Crystal record: RbNaGe2H6 (Pm)

This crystal was derived from KGeH3 (P21/m; itself a constructed crystal) by replacing 50% of the K by Na in an ordered pattern, then replacing K by Rb.

How was it computed?
We optimised the atoms and lattice with plane-wave r2SCAN in our DFT code, keeping the symmetry. We then ran the hybrid HSE06 (our DFT code) on the result. For comparison we relaxed it with PBEsol (our DFT code).

Computing times, on virtual CPUs of a shared AMD EPYC server
Method | k-points | One run
r2SCAN (our DFT code) | 6×5×4 | 89 s on 1 CPU
PBEsol (our DFT code) | 6×5×4 | 34 s on 1 CPU
r2SCAN+D3(BJ) (our DFT code) | 6×5×4 | 36 s on 1 CPU
TASK (VASP) | 6×5×4 | not given
SCAN0 (VASP) | 4×3×3 | not given
HSE06 (our DFT code) | 4×3×3 | 52 s on 1 CPU
One run is the wall time to compute the 10-atom cell from scratch, at fixed geometry with those k-points, plus any analysis of its bands, orbitals and charges, which differs between methods.

What does the calculation predict?
Property | r2SCAN | HSE06 | PBEsol
Band gap (eV) | 2.61 | 3.00 | 2.15
Formation energy (eV/atom) | −0.119 | n/a | −0.093
Volume per atom (Å³) | 17.40 | n/a | 15.97
Mean static permittivity | 7.9 | n/a | 9.1
Bulk modulus (GPa) | n/a | n/a | 9

In r2SCAN the gap is direct; the valence edge is mainly Ge p and Ge s; the conduction edge is mainly Na s, Ge p and Ge s. TASK in the program VASP disagrees on the band gap, giving 3.95 eV. The machine-learned potential PET-OMat-S disagrees on the volume per atom, giving 18.91 Å³.

What is known of its stability?
At 0 K, r2SCAN finds no imaginary vibration at the zone centre.

Where are the atoms?
data_RbNaGe2H6
_symmetry_space_group_name_H-M 'Pm'
_symmetry_Int_Tables_number 6
_cell_length_a 5.015
_cell_length_b 5.47
_cell_length_c 6.628
_cell_angle_alpha 90
_cell_angle_beta 106.88
_cell_angle_gamma 90
loop_
_atom_site_label
_atom_site_fract_x
_atom_site_fract_y
_atom_site_fract_z
H1 0.6837 0 0.8206
H2 0.2671 0.5 0.1971
H3 0.2908 0.2102 0.6329
H4 0.6746 0.2882 0.3434
Na1 0.307 0 0.2964
Rb1 0.8723 0.5 0.7545
Ge1 0.3641 0 0.8095
Ge2 0.575 0.5 0.1693